Relaxed structures from a DFT study of H at the coincidence interface of Mo(110) with TiN(001)

They can include metastable forms and reference structures, such as a clean host or a free molecule. Learned potentials proposed many of the starting structures, and made any amorphous part.

A periodic cell (HMo70N40Ti40), relaxed in r2SCAN with the first 32 atoms held:
151
Lattice="8.1857 0 0 1.819 10.29 0 0 0 22.2019" pbc="T T T"
N 4.09 0.006 18.455
N 6.087 2.063 18.514
N 3.911 8.24 18.514
N 8.182 0.006 18.633
Ti 6.169 0.065 18.627
Ti 4.034 2.012 18.583
Ti 6.021 4.099 18.626
Ti 3.978 6.204 18.626
Ti 5.964 8.291 18.583
Ti 3.829 10.238 18.627
N 2.019 2.012 18.674
Ti 8.172 2.114 18.725
N 4.009 4.093 18.707
N 8.087 4.115 18.713
Ti 1.993 4.153 18.685
N 1.911 6.188 18.713
N 5.989 6.21 18.707
Ti 8.005 6.15 18.685
Ti 1.826 8.189 18.725
N 7.979 8.291 18.674
Mo 4.085 3.926 20.912
Mo 5.914 6.377 20.912
Mo 2.296 1.406 21.02
Mo 7.702 8.897 21.02
Mo 7.676 1.219 21.227
Mo 5.025 1.287 21.184
Mo 6.89 3.856 21.203
Mo 3.109 6.447 21.203
Mo 4.973 9.016 21.184
Mo 2.322 9.084 21.227
Mo 1.296 3.853 21.275
Mo 8.702 6.45 21.275
Mo 4.09 0.01 1.069
Mo 3.177 2.608 1.116
Mo 5.881 2.584 1.101
Mo 5 5.153 1.097
Mo 4.117 7.726 1.102
Mo 6.821 7.7 1.116
Mo 1.369 0.05 1.163
Mo 0.459 2.557 1.175
Mo 2.303 5.149 1.155
Mo 7.696 5.162 1.155
Mo 9.541 7.752 1.175
Mo 8.629 10.259 1.162
Mo 2.287 1.294 3.357
Mo 4.995 1.301 3.359
Mo 7.716 1.301 3.375
Mo 1.36 3.867 3.369
Mo 4.098 3.871 3.359
Mo 6.81 3.873 3.362
Mo 3.188 6.442 3.362
Mo 5.901 6.447 3.36
Mo 8.638 6.448 3.37
Mo 2.283 9.014 3.375
Mo 5.004 9.013 3.36
Mo 7.712 9.022 3.358
Mo 1.367 0.02 5.591
Mo 4.091 0.016 5.573
Mo 6.813 0.012 5.593
Mo 0.465 2.583 5.578
Mo 3.185 2.596 5.599
Mo 5.904 2.587 5.583
Mo 2.276 5.164 5.582
Mo 5 5.161 5.601
Mo 7.722 5.159 5.581
Mo 4.097 7.736 5.585
Mo 6.815 7.723 5.601
Mo 9.536 7.738 5.58
Mo 2.297 1.304 7.794
Mo 7.735 1.281 7.809
Mo 5.042 1.362 7.832
Mo 1.345 3.844 7.807
Mo 4.094 3.904 7.83
Mo 6.895 3.89 7.778
Mo 3.103 6.434 7.782
Mo 5.902 6.42 7.827
Mo 8.648 6.488 7.816
Mo 2.271 9.046 7.81
Mo 4.97 8.975 7.823
Mo 7.703 9.028 7.8
Mo 6.413 0.168 9.96
Mo 3.729 2.054 10.045
Mo 8.376 2.442 9.999
Mo 1.639 7.86 9.996
Mo 6.284 8.232 10.035
Mo 3.6 10.137 9.976
Mo 5.732 4.021 10.075
Mo 2.222 4.492 10.095
Mo 7.805 5.774 10.091
Mo 4.263 6.264 10.078
H 5.581 10.24 10.078
Ti 5.912 10.287 12.009
Ti 8.183 0.001 12.09
Ti 1.993 2.079 12.142
Ti 6.091 2.055 12.127
Ti 3.905 8.233 12.136
Ti 8.007 8.215 12.13
N 6.151 0.007 12.165
N 4.027 2.045 12.206
N 8.149 2.071 12.187
Ti 3.995 4.13 12.209
Ti 8.099 4.109 12.197
Ti 1.901 6.183 12.193
Ti 6.008 6.16 12.204
N 1.852 8.223 12.189
N 5.975 8.243 12.201
N 3.851 10.285 12.174
N 1.961 4.136 12.271
N 6.037 4.093 12.252
N 3.964 6.198 12.253
N 8.041 6.156 12.266
N 4.091 0.002 14.242
Ti 6.142 0.008 14.276
N 8.182 0.002 14.28
Ti 4.039 2.043 14.3
N 1.996 2.059 14.316
N 6.092 2.056 14.281
Ti 8.143 2.059 14.3
Ti 6.039 4.105 14.346
Ti 3.96 6.19 14.346
Ti 1.855 8.236 14.299
N 3.908 8.238 14.283
Ti 5.961 8.25 14.3
N 8.002 8.235 14.312
Ti 3.856 10.286 14.283
Ti 1.96 4.124 14.362
N 3.999 4.117 14.356
N 8.092 4.118 14.354
N 1.908 6.178 14.354
N 6.001 6.178 14.354
Ti 8.04 6.172 14.359
N 2.041 0.005 16.445
Ti 4.089 0.005 16.442
N 6.139 0.004 16.444
N 5.955 8.24 16.45
Ti 8.183 0.005 16.482
Ti 1.988 2.052 16.505
N 4.043 2.059 16.45
Ti 6.102 2.051 16.455
N 8.14 2.057 16.485
N 1.95 4.118 16.53
Ti 3.993 4.114 16.529
N 6.049 4.121 16.497
Ti 8.1 4.109 16.511
Ti 1.898 6.19 16.512
N 3.95 6.178 16.497
Ti 6.007 6.186 16.53
N 8.049 6.182 16.529
N 1.857 8.242 16.485
Ti 3.897 8.248 16.453
Ti 8.011 8.247 16.506

A periodic cell (HMo70N40Ti40), relaxed in r2SCAN with the first 32 atoms held:
151
Lattice="8.1857 0 0 1.819 10.29 0 0 0 22.2019" pbc="T T T"
N 4.09 0.006 18.455
N 6.087 2.063 18.514
N 3.911 8.24 18.514
N 8.182 0.006 18.633
Ti 6.169 0.065 18.627
Ti 4.034 2.012 18.583
Ti 6.021 4.099 18.626
Ti 3.978 6.204 18.626
Ti 5.964 8.291 18.583
Ti 3.829 10.238 18.627
N 2.019 2.012 18.674
Ti 8.172 2.114 18.725
N 4.009 4.093 18.707
N 8.087 4.115 18.713
Ti 1.993 4.153 18.685
N 1.911 6.188 18.713
N 5.989 6.21 18.707
Ti 8.005 6.15 18.685
Ti 1.826 8.189 18.725
N 7.979 8.291 18.674
Mo 4.085 3.926 20.912
Mo 5.914 6.377 20.912
Mo 2.296 1.406 21.02
Mo 7.702 8.897 21.02
Mo 7.676 1.219 21.227
Mo 5.025 1.287 21.184
Mo 6.89 3.856 21.203
Mo 3.109 6.447 21.203
Mo 4.973 9.016 21.184
Mo 2.322 9.084 21.227
Mo 1.296 3.853 21.275
Mo 8.702 6.45 21.275
Mo 4.088 0.006 1.069
Mo 3.175 2.603 1.116
Mo 5.879 2.58 1.101
Mo 4.997 5.149 1.098
Mo 4.116 7.721 1.103
Mo 6.819 7.696 1.115
Mo 1.366 0.046 1.162
Mo 0.456 2.552 1.175
Mo 2.3 5.144 1.154
Mo 7.694 5.157 1.155
Mo 9.539 7.748 1.176
Mo 8.626 10.254 1.161
Mo 2.283 1.285 3.359
Mo 4.989 1.292 3.36
Mo 7.712 1.292 3.376
Mo 1.355 3.86 3.37
Mo 4.093 3.862 3.358
Mo 6.805 3.864 3.362
Mo 3.184 6.433 3.364
Mo 5.898 6.437 3.361
Mo 8.634 6.439 3.37
Mo 2.279 9.006 3.374
Mo 4.999 9.004 3.359
Mo 7.705 9.014 3.358
Mo 1.361 0.005 5.595
Mo 4.086 0.006 5.581
Mo 3.175 2.587 5.6
Mo 5.896 2.574 5.581
Mo 8.638 2.572 5.577
Mo 2.27 5.149 5.582
Mo 4.994 5.148 5.602
Mo 7.715 5.141 5.586
Mo 4.089 7.72 5.579
Mo 6.804 7.713 5.603
Mo 9.529 7.723 5.577
Mo 8.627 10.285 5.584
Mo 2.282 1.284 7.795
Mo 5.012 1.329 7.817
Mo 7.724 1.258 7.797
Mo 1.336 3.825 7.817
Mo 4.091 3.879 7.828
Mo 6.881 3.873 7.785
Mo 3.103 6.424 7.772
Mo 5.896 6.403 7.832
Mo 8.65 6.47 7.81
Mo 2.256 9.028 7.803
Mo 7.694 9.002 7.79
Mo 4.952 8.951 7.856
Mo 6.458 0.06 9.984
Mo 3.705 2.031 10.021
Mo 8.369 2.441 10.003
Mo 1.625 7.883 10.005
Mo 6.266 8.268 10.031
Mo 3.607 10.134 9.966
H 6.441 2.053 10.142
Mo 5.697 4.072 10.08
Mo 2.218 4.523 10.089
Mo 7.806 5.796 10.092
Mo 4.26 6.287 10.082
Ti 0.011 0.005 12.122
Ti 4.092 0.005 12.053
Ti 2.002 2.086 12.114
Ti 6.096 2.067 12.065
Ti 3.914 8.247 12.133
Ti 8.005 8.216 12.133
N 2.037 0.005 12.169
N 6.16 0.01 12.164
N 4.034 2.049 12.19
N 8.153 2.078 12.195
Ti 3.995 4.134 12.211
Ti 8.105 4.121 12.2
Ti 1.902 6.19 12.201
Ti 6.007 6.177 12.209
N 1.856 8.227 12.197
N 5.975 8.253 12.206
N 1.964 4.143 12.264
N 6.036 4.104 12.25
N 3.964 6.208 12.255
N 8.042 6.164 12.269
N 4.094 0.008 14.24
Ti 2.042 0.004 14.277
Ti 6.144 0.017 14.271
N 8.185 0.009 14.286
Ti 4.044 2.05 14.293
N 2 2.065 14.311
N 6.096 2.062 14.277
Ti 8.147 2.067 14.304
Ti 6.041 4.107 14.345
Ti 3.962 6.195 14.346
Ti 1.859 8.239 14.305
N 3.91 8.244 14.286
N 8.005 8.242 14.315
Ti 5.963 8.255 14.299
Ti 1.962 4.128 14.36
N 4.001 4.122 14.354
N 8.093 4.124 14.352
N 1.91 6.182 14.356
N 6.002 6.181 14.356
Ti 8.04 6.177 14.363
N 2.042 0.008 16.445
Ti 4.091 0.008 16.438
N 6.141 0.007 16.442
N 4.045 2.061 16.448
Ti 8.183 0.008 16.479
Ti 1.99 2.056 16.508
Ti 6.103 2.054 16.463
N 8.141 2.06 16.483
N 1.952 4.12 16.529
Ti 3.994 4.115 16.526
N 6.05 4.122 16.495
Ti 8.101 4.111 16.507
Ti 1.9 6.191 16.511
N 3.952 6.181 16.497
Ti 6.008 6.187 16.53
N 8.05 6.184 16.53
N 1.859 8.245 16.486
N 5.957 8.242 16.451
Ti 8.012 8.25 16.51
Ti 3.898 8.25 16.457

A periodic cell (HMo70N40Ti40), relaxed in r2SCAN with the first 32 atoms held:
151
Lattice="8.1857 0 0 1.819 10.29 0 0 0 22.2019" pbc="T T T"
N 4.09 0.006 18.455
N 6.087 2.063 18.514
N 3.911 8.24 18.514
N 8.182 0.006 18.633
Ti 6.169 0.065 18.627
Ti 4.034 2.012 18.583
Ti 6.021 4.099 18.626
Ti 3.978 6.204 18.626
Ti 5.964 8.291 18.583
Ti 3.829 10.238 18.627
N 2.019 2.012 18.674
Ti 8.172 2.114 18.725
N 4.009 4.093 18.707
N 8.087 4.115 18.713
Ti 1.993 4.153 18.685
N 1.911 6.188 18.713
N 5.989 6.21 18.707
Ti 8.005 6.15 18.685
Ti 1.826 8.189 18.725
N 7.979 8.291 18.674
Mo 4.085 3.926 20.912
Mo 5.914 6.377 20.912
Mo 2.296 1.406 21.02
Mo 7.702 8.897 21.02
Mo 7.676 1.219 21.227
Mo 5.025 1.287 21.184
Mo 6.89 3.856 21.203
Mo 3.109 6.447 21.203
Mo 4.973 9.016 21.184
Mo 2.322 9.084 21.227
Mo 1.296 3.853 21.275
Mo 8.702 6.45 21.275
Mo 4.09 0.008 1.069
Mo 3.177 2.606 1.116
Mo 5.881 2.583 1.101
Mo 4.999 5.152 1.097
Mo 4.118 7.724 1.103
Mo 6.822 7.698 1.115
Mo 1.369 0.049 1.163
Mo 0.459 2.554 1.175
Mo 2.303 5.147 1.154
Mo 7.696 5.16 1.155
Mo 9.541 7.751 1.176
Mo 8.629 10.257 1.162
Mo 2.288 1.29 3.359
Mo 4.994 1.297 3.36
Mo 7.717 1.297 3.377
Mo 1.36 3.865 3.369
Mo 4.099 3.867 3.359
Mo 6.81 3.869 3.361
Mo 3.189 6.439 3.364
Mo 5.902 6.443 3.361
Mo 8.638 6.445 3.37
Mo 2.284 9.011 3.374
Mo 5.004 9.009 3.359
Mo 7.711 9.019 3.359
Mo 1.369 0.011 5.596
Mo 4.094 0.015 5.583
Mo 6.815 0.003 5.588
Mo 0.461 2.578 5.577
Mo 3.183 2.592 5.598
Mo 5.904 2.583 5.586
Mo 7.721 5.15 5.583
Mo 2.278 5.156 5.58
Mo 5.002 5.156 5.602
Mo 4.096 7.728 5.58
Mo 6.811 7.722 5.605
Mo 9.536 7.731 5.577
Mo 2.294 1.293 7.794
Mo 5.033 1.343 7.816
Mo 7.735 1.273 7.808
Mo 1.346 3.836 7.809
Mo 4.094 3.896 7.824
Mo 6.896 3.887 7.786
Mo 3.111 6.433 7.774
Mo 5.903 6.411 7.835
Mo 8.657 6.479 7.808
Mo 2.263 9.037 7.805
Mo 7.702 9.011 7.791
Mo 4.959 8.963 7.861
Mo 6.458 0.073 9.974
Mo 3.7 2.03 10.029
Mo 8.388 2.452 9.993
Mo 1.637 7.881 10.004
Mo 6.269 8.267 10.035
Mo 3.605 10.143 9.968
H 5.658 1.944 10.072
Mo 5.716 4.072 10.081
Mo 2.225 4.509 10.091
Mo 7.811 5.801 10.091
Mo 4.261 6.276 10.084
Ti 0.004 0.004 12.116
Ti 1.996 2.082 12.123
Ti 6.088 2.058 12.062
Ti 3.91 8.242 12.13
Ti 8.004 8.213 12.13
Ti 5.903 10.285 12.069
N 2.031 0.001 12.171
N 6.155 0.005 12.164
N 4.029 2.046 12.2
N 8.148 2.076 12.183
Ti 3.992 4.132 12.217
Ti 8.098 4.115 12.19
Ti 1.902 6.186 12.198
Ti 6.006 6.171 12.207
N 1.854 8.225 12.196
N 5.973 8.247 12.207
N 1.96 4.139 12.266
N 6.035 4.098 12.251
N 3.963 6.204 12.257
N 8.041 6.16 12.267
N 4.091 0.004 14.242
Ti 2.037 0.001 14.279
Ti 6.143 0.013 14.276
N 8.182 0.005 14.284
Ti 4.04 2.048 14.303
N 1.996 2.062 14.312
N 6.093 2.058 14.274
Ti 8.14 2.064 14.295
Ti 6.04 4.104 14.343
N 8.091 4.12 14.35
Ti 3.96 6.191 14.347
Ti 1.856 8.236 14.302
N 3.908 8.241 14.286
Ti 5.961 8.25 14.3
N 8.003 8.238 14.314
Ti 1.958 4.126 14.36
N 3.998 4.119 14.355
N 1.908 6.179 14.355
N 6.001 6.178 14.355
Ti 8.039 6.173 14.361
N 2.039 0.006 16.446
Ti 4.09 0.007 16.436
N 6.139 0.006 16.443
N 4.044 2.06 16.45
Ti 8.182 0.007 16.479
Ti 1.988 2.054 16.508
Ti 6.101 2.052 16.463
N 8.139 2.058 16.481
N 1.95 4.118 16.53
Ti 3.993 4.114 16.525
N 6.049 4.121 16.495
Ti 8.099 4.109 16.508
Ti 1.899 6.19 16.512
N 3.95 6.18 16.498
Ti 6.007 6.185 16.531
N 8.049 6.183 16.529
N 1.858 8.243 16.486
Ti 3.896 8.249 16.458
N 5.956 8.241 16.451
Ti 8.012 8.248 16.51

A periodic cell (HMo70N40Ti40), relaxed in r2SCAN with the first 32 atoms held:
151
Lattice="8.1857 0 0 1.819 10.29 0 0 0 22.2019" pbc="T T T"
N 4.09 0.006 18.455
N 6.087 2.063 18.514
N 3.911 8.24 18.514
N 8.182 0.006 18.633
Ti 6.169 0.065 18.627
Ti 4.034 2.012 18.583
Ti 6.021 4.099 18.626
Ti 3.978 6.204 18.626
Ti 5.964 8.291 18.583
Ti 3.829 10.238 18.627
N 2.019 2.012 18.674
Ti 8.172 2.114 18.725
N 4.009 4.093 18.707
N 8.087 4.115 18.713
Ti 1.993 4.153 18.685
N 1.911 6.188 18.713
N 5.989 6.21 18.707
Ti 8.005 6.15 18.685
Ti 1.826 8.189 18.725
N 7.979 8.291 18.674
Mo 4.085 3.926 20.912
Mo 5.914 6.377 20.912
Mo 2.296 1.406 21.02
Mo 7.702 8.897 21.02
Mo 7.676 1.219 21.227
Mo 5.025 1.287 21.184
Mo 6.89 3.856 21.203
Mo 3.109 6.447 21.203
Mo 4.973 9.016 21.184
Mo 2.322 9.084 21.227
Mo 1.296 3.853 21.275
Mo 8.702 6.45 21.275
Mo 4.09 0.009 1.069
Mo 3.176 2.607 1.116
Mo 5.88 2.584 1.102
Mo 4.999 5.152 1.098
Mo 4.117 7.726 1.101
Mo 6.82 7.7 1.115
Mo 1.369 0.05 1.163
Mo 0.457 2.556 1.175
Mo 2.302 5.148 1.154
Mo 7.696 5.161 1.154
Mo 9.54 7.752 1.175
Mo 8.627 10.259 1.161
Mo 2.286 1.294 3.357
Mo 4.993 1.3 3.36
Mo 7.716 1.298 3.375
Mo 1.358 3.867 3.37
Mo 4.096 3.869 3.36
Mo 6.808 3.87 3.362
Mo 3.188 6.441 3.361
Mo 5.9 6.444 3.358
Mo 8.635 6.447 3.369
Mo 2.279 9.015 3.374
Mo 5.003 9.013 3.361
Mo 7.711 9.02 3.358
Mo 1.364 0.02 5.592
Mo 4.089 0.013 5.576
Mo 6.805 0.009 5.596
Mo 0.458 2.58 5.577
Mo 3.185 2.592 5.602
Mo 5.902 2.587 5.581
Mo 2.275 5.16 5.577
Mo 5 5.159 5.6
Mo 7.72 5.159 5.58
Mo 4.093 7.731 5.572
Mo 6.81 7.721 5.606
Mo 9.539 7.735 5.576
Mo 2.285 1.311 7.799
Mo 7.729 1.28 7.809
Mo 1.34 3.845 7.799
Mo 4.091 3.902 7.831
Mo 6.888 3.883 7.78
Mo 3.118 6.435 7.771
Mo 5.907 6.422 7.84
Mo 8.659 6.47 7.805
Mo 2.266 9.047 7.799
Mo 4.953 8.986 7.829
Mo 7.708 9.013 7.789
Mo 5.024 1.349 7.85
Mo 6.363 0.217 9.959
Mo 3.75 2.026 10.047
Mo 8.368 2.444 10.004
Mo 1.747 7.803 10.007
Mo 6.147 8.275 10.042
Mo 3.633 10.143 9.972
Mo 5.727 3.997 10.079
Mo 2.218 4.478 10.091
Mo 7.828 5.735 10.075
Mo 4.253 6.256 10.08
H 8.096 8.553 10.126
Ti 0.004 0.009 12.093
Ti 4.088 0.004 12.068
Ti 2 2.079 12.13
Ti 6.093 2.052 12.128
Ti 3.913 8.24 12.119
Ti 8.009 8.221 12.087
N 2.031 0 12.18
N 6.152 0.006 12.173
N 4.032 2.046 12.215
N 8.152 2.073 12.191
Ti 3.998 4.126 12.213
Ti 8.101 4.109 12.193
Ti 1.903 6.18 12.198
Ti 6.012 6.163 12.199
N 1.859 8.222 12.187
N 5.969 8.245 12.213
N 1.964 4.135 12.27
N 6.04 4.093 12.254
N 3.967 6.195 12.259
N 8.041 6.158 12.252
N 4.093 0.002 14.247
Ti 6.147 0.006 14.284
N 8.185 0.002 14.279
Ti 4.04 2.047 14.303
N 1.998 2.06 14.318
N 6.095 2.057 14.285
Ti 8.145 2.061 14.303
Ti 6.041 4.106 14.346
Ti 3.962 6.19 14.346
Ti 1.854 8.236 14.295
N 3.908 8.239 14.284
Ti 5.964 8.247 14.293
N 8.003 8.235 14.306
Ti 3.857 10.288 14.282
Ti 1.961 4.124 14.363
N 4 4.119 14.358
N 8.093 4.12 14.352
N 1.909 6.178 14.353
N 6.002 6.178 14.352
Ti 8.04 6.176 14.354
N 2.04 0.006 16.447
Ti 4.09 0.005 16.438
N 6.141 0.004 16.445
N 5.957 8.24 16.448
Ti 8.183 0.004 16.482
Ti 1.988 2.054 16.511
N 4.044 2.06 16.453
Ti 6.103 2.052 16.457
N 8.141 2.058 16.485
N 1.95 4.118 16.531
Ti 3.994 4.116 16.531
N 6.049 4.122 16.497
Ti 8.1 4.11 16.509
Ti 1.899 6.191 16.508
N 3.951 6.179 16.497
Ti 6.008 6.186 16.531
N 8.05 6.183 16.527
N 1.858 8.243 16.482
Ti 3.897 8.248 16.458
Ti 8.012 8.246 16.512

A periodic cell (HMo70N40Ti40), relaxed in r2SCAN with the first 32 atoms held:
151
Lattice="8.1857 0 0 1.819 10.29 0 0 0 22.2019" pbc="T T T"
N 4.09 0.006 18.455
N 6.087 2.063 18.514
N 3.911 8.24 18.514
N 8.182 0.006 18.633
Ti 6.169 0.065 18.627
Ti 4.034 2.012 18.583
Ti 6.021 4.099 18.626
Ti 3.978 6.204 18.626
Ti 5.964 8.291 18.583
Ti 3.829 10.238 18.627
N 2.019 2.012 18.674
Ti 8.172 2.114 18.725
N 4.009 4.093 18.707
N 8.087 4.115 18.713
Ti 1.993 4.153 18.685
N 1.911 6.188 18.713
N 5.989 6.21 18.707
Ti 8.005 6.15 18.685
Ti 1.826 8.189 18.725
N 7.979 8.291 18.674
Mo 4.085 3.926 20.912
Mo 5.914 6.377 20.912
Mo 2.296 1.406 21.02
Mo 7.702 8.897 21.02
Mo 7.676 1.219 21.227
Mo 5.025 1.287 21.184
Mo 6.89 3.856 21.203
Mo 3.109 6.447 21.203
Mo 4.973 9.016 21.184
Mo 2.322 9.084 21.227
Mo 1.296 3.853 21.275
Mo 8.702 6.45 21.275
Mo 3.182 2.592 1.115
Mo 5.886 2.569 1.103
Mo 5.004 5.138 1.097
Mo 4.123 7.711 1.099
Mo 6.826 7.685 1.113
Mo 5.914 10.284 1.069
Mo 1.374 0.034 1.164
Mo 0.463 2.54 1.175
Mo 2.309 5.132 1.151
Mo 7.701 5.145 1.153
Mo 9.546 7.736 1.174
Mo 8.632 10.243 1.159
Mo 2.299 1.262 3.356
Mo 5.004 1.268 3.361
Mo 7.725 1.272 3.374
Mo 1.371 3.835 3.37
Mo 4.109 3.838 3.358
Mo 6.819 3.84 3.362
Mo 3.198 6.412 3.359
Mo 5.913 6.415 3.358
Mo 8.649 6.415 3.366
Mo 2.29 8.988 3.372
Mo 5.015 8.982 3.358
Mo 7.722 8.99 3.357
Mo 0.475 2.532 5.572
Mo 3.201 2.546 5.605
Mo 5.92 2.547 5.586
Mo 2.294 5.112 5.572
Mo 5.012 5.116 5.593
Mo 7.738 5.109 5.582
Mo 1.365 7.689 5.57
Mo 4.11 7.688 5.577
Mo 6.831 7.683 5.597
Mo 3.197 10.259 5.585
Mo 5.925 10.256 5.574
Mo 8.64 10.252 5.602
Mo 2.31 1.239 7.784
Mo 7.738 1.215 7.796
Mo 1.376 3.77 7.809
Mo 4.119 3.841 7.82
Mo 6.909 3.835 7.775
Mo 3.131 6.386 7.767
Mo 5.922 6.368 7.817
Mo 8.699 6.406 7.779
Mo 4.973 8.914 7.828
Mo 7.718 8.942 7.814
Mo 2.281 8.988 7.805
Mo 5.034 1.279 7.868
Mo 6.395 0.145 9.979
Mo 3.716 2.048 10.024
Mo 8.449 2.295 9.997
Mo 1.638 7.88 10.019
Mo 3.583 10.166 9.979
Mo 5.682 4.081 10.067
Mo 2.213 4.578 10.059
Mo 7.677 6.053 10.102
Mo 4.274 6.35 10.073
Mo 6.215 8.332 10.073
H 7.63 4.088 10.185
Ti 4.075 0.04 12.082
Ti 8.171 0.021 12.115
Ti 1.99 2.106 12.142
Ti 6.075 2.079 12.119
Ti 8.082 4.146 12.129
Ti 3.895 8.266 12.148
N 2.018 0.024 12.177
N 6.14 0.036 12.178
N 4.018 2.08 12.201
N 8.141 2.094 12.182
N 6.021 4.12 12.245
N 1.944 4.168 12.244
Ti 3.978 4.16 12.186
Ti 1.89 6.21 12.184
Ti 5.983 6.197 12.22
N 1.839 8.25 12.2
N 5.952 8.286 12.228
Ti 7.989 8.251 12.157
N 3.949 6.225 12.26
N 8.023 6.193 12.272
Ti 2.027 0.018 14.285
N 4.081 0.026 14.254
Ti 6.134 0.031 14.283
N 8.174 0.025 14.289
N 1.986 2.082 14.314
Ti 4.03 2.071 14.302
N 6.083 2.078 14.275
Ti 8.132 2.088 14.289
N 3.987 4.138 14.348
Ti 6.031 4.125 14.346
N 8.082 4.137 14.337
N 1.896 6.198 14.35
Ti 1.846 8.254 14.308
N 3.897 8.258 14.295
Ti 5.95 8.27 14.309
N 7.992 8.255 14.323
Ti 1.944 4.144 14.351
Ti 3.945 6.208 14.357
N 5.99 6.196 14.358
Ti 8.032 6.185 14.358
N 2.034 0.016 16.449
Ti 4.085 0.016 16.441
N 6.135 0.015 16.447
Ti 8.178 0.016 16.487
Ti 1.982 2.065 16.505
N 4.038 2.07 16.452
Ti 6.097 2.063 16.456
N 8.135 2.068 16.48
N 1.944 4.128 16.525
Ti 3.987 4.123 16.53
N 6.044 4.13 16.495
Ti 8.095 4.119 16.515
Ti 1.893 6.197 16.512
N 3.945 6.188 16.5
Ti 6.002 6.193 16.529
N 8.044 6.191 16.527
N 5.95 8.249 16.456
N 1.853 8.252 16.488
Ti 3.89 8.257 16.458
Ti 8.008 8.256 16.509

A periodic cell (HMo69N40Ti40), relaxed in r2SCAN with the first 32 atoms held:
150
Lattice="8.1857 0 0 1.819 10.29 0 0 0 22.2019" pbc="T T T"
N 4.09 0.006 18.455
N 6.087 2.063 18.514
N 3.911 8.24 18.514
N 8.182 0.006 18.633
Ti 6.169 0.065 18.627
Ti 4.034 2.012 18.583
Ti 6.021 4.099 18.626
Ti 3.978 6.204 18.626
Ti 5.964 8.291 18.583
Ti 3.829 10.238 18.627
N 2.019 2.012 18.674
Ti 8.172 2.114 18.725
N 4.009 4.093 18.707
N 8.087 4.115 18.713
Ti 1.993 4.153 18.685
N 1.911 6.188 18.713
N 5.989 6.21 18.707
Ti 8.005 6.15 18.685
Ti 1.826 8.189 18.725
N 7.979 8.291 18.674
Mo 4.085 3.926 20.912
Mo 5.914 6.377 20.912
Mo 2.296 1.406 21.02
Mo 7.702 8.897 21.02
Mo 7.676 1.219 21.227
Mo 5.025 1.287 21.184
Mo 6.89 3.856 21.203
Mo 3.109 6.447 21.203
Mo 4.973 9.016 21.184
Mo 2.322 9.084 21.227
Mo 1.296 3.853 21.275
Mo 8.702 6.45 21.275
Mo 4.099 0.01 1.072
Mo 3.185 2.61 1.12
Mo 5.886 2.586 1.105
Mo 5.007 5.158 1.101
Mo 4.125 7.729 1.105
Mo 6.829 7.705 1.123
Mo 1.377 0.049 1.168
Mo 0.467 2.56 1.18
Mo 2.311 5.155 1.158
Mo 7.703 5.165 1.159
Mo 9.548 7.754 1.183
Mo 8.638 10.262 1.167
Mo 2.31 1.295 3.361
Mo 5.011 1.306 3.366
Mo 7.732 1.303 3.376
Mo 1.374 3.873 3.375
Mo 4.112 3.875 3.36
Mo 6.82 3.88 3.366
Mo 3.205 6.447 3.373
Mo 5.912 6.457 3.371
Mo 8.65 6.455 3.377
Mo 2.302 9.019 3.382
Mo 5.022 9.018 3.376
Mo 7.724 9.025 3.372
Mo 1.391 0.025 5.6
Mo 4.111 0.005 5.619
Mo 6.828 0.015 5.603
Mo 0.482 2.591 5.565
Mo 3.214 2.601 5.604
Mo 5.921 2.595 5.576
Mo 2.307 5.173 5.575
Mo 5.026 5.174 5.618
Mo 7.737 5.17 5.586
Mo 1.37 7.744 5.593
Mo 6.84 7.733 5.631
Mo 4.138 7.759 5.62
Mo 2.321 1.316 7.792
Mo 7.757 1.295 7.778
Mo 1.369 3.843 7.785
Mo 6.921 3.912 7.774
Mo 3.145 6.441 7.779
Mo 8.711 6.484 7.799
Mo 2.293 9.065 7.808
Mo 5.063 1.365 7.862
Mo 4.122 3.906 7.854
Mo 5.917 6.415 7.905
Mo 4.994 9.012 7.9
Mo 7.742 9.001 7.871
H 6.292 8.038 8.919
Mo 6.51 0.217 9.912
Mo 1.613 0.065 9.974
Mo 3.749 2.03 10.036
Mo 8.369 2.4 10
Mo 1.775 7.879 10.003
Mo 5.785 4.081 10.096
Mo 2.204 4.503 10.104
Mo 7.983 5.671 10.059
Mo 4.166 6.159 10.137
Ti 1.99 2.09 12.141
Ti 6.076 2.051 12.128
Ti 7.951 8.223 12.085
N 3.827 10.28 12.114
Ti 5.89 10.26 12.059
N 7.941 10.281 12.071
Ti 9.975 10.28 12.135
N 4.021 2.038 12.195
N 8.133 2.08 12.196
Ti 3.997 4.112 12.241
N 6.035 4.095 12.248
Ti 8.088 4.115 12.218
Ti 1.893 6.192 12.233
N 8.023 6.17 12.18
N 1.839 8.225 12.181
Ti 3.92 8.233 12.174
N 5.944 8.228 12.155
N 1.962 4.138 12.272
N 3.955 6.186 12.261
Ti 6.005 6.183 12.251
N 4.08 -0.001 14.219
Ti 3.852 10.287 14.24
Ti 7.943 10.287 14.236
N 8.172 0 14.284
Ti 4.032 2.04 14.289
N 6.082 2.049 14.278
N 1.987 2.056 14.315
Ti 8.132 2.058 14.307
Ti 6.036 4.101 14.337
Ti 3.952 6.189 14.341
Ti 8.032 6.184 14.321
Ti 1.842 8.238 14.283
N 3.893 8.238 14.284
Ti 5.949 8.241 14.33
N 7.993 8.236 14.281
Ti 1.951 4.118 14.364
N 3.992 4.115 14.366
N 8.084 4.122 14.356
N 1.898 6.178 14.356
N 5.992 6.173 14.354
N 2.033 0.005 16.438
Ti 4.085 0.002 16.431
N 6.136 0.002 16.431
N 4.039 2.057 16.446
Ti 3.895 8.248 16.447
Ti 8.176 0.003 16.481
Ti 6.095 2.046 16.453
Ti 1.984 2.052 16.509
N 8.136 2.055 16.483
N 1.945 4.117 16.53
Ti 3.99 4.113 16.531
N 6.045 4.119 16.496
Ti 8.095 4.107 16.509
Ti 1.891 6.19 16.505
N 3.946 6.177 16.498
Ti 6.004 6.185 16.514
N 8.044 6.182 16.517
N 1.851 8.242 16.477
N 5.953 8.239 16.461
Ti 8.005 8.248 16.505
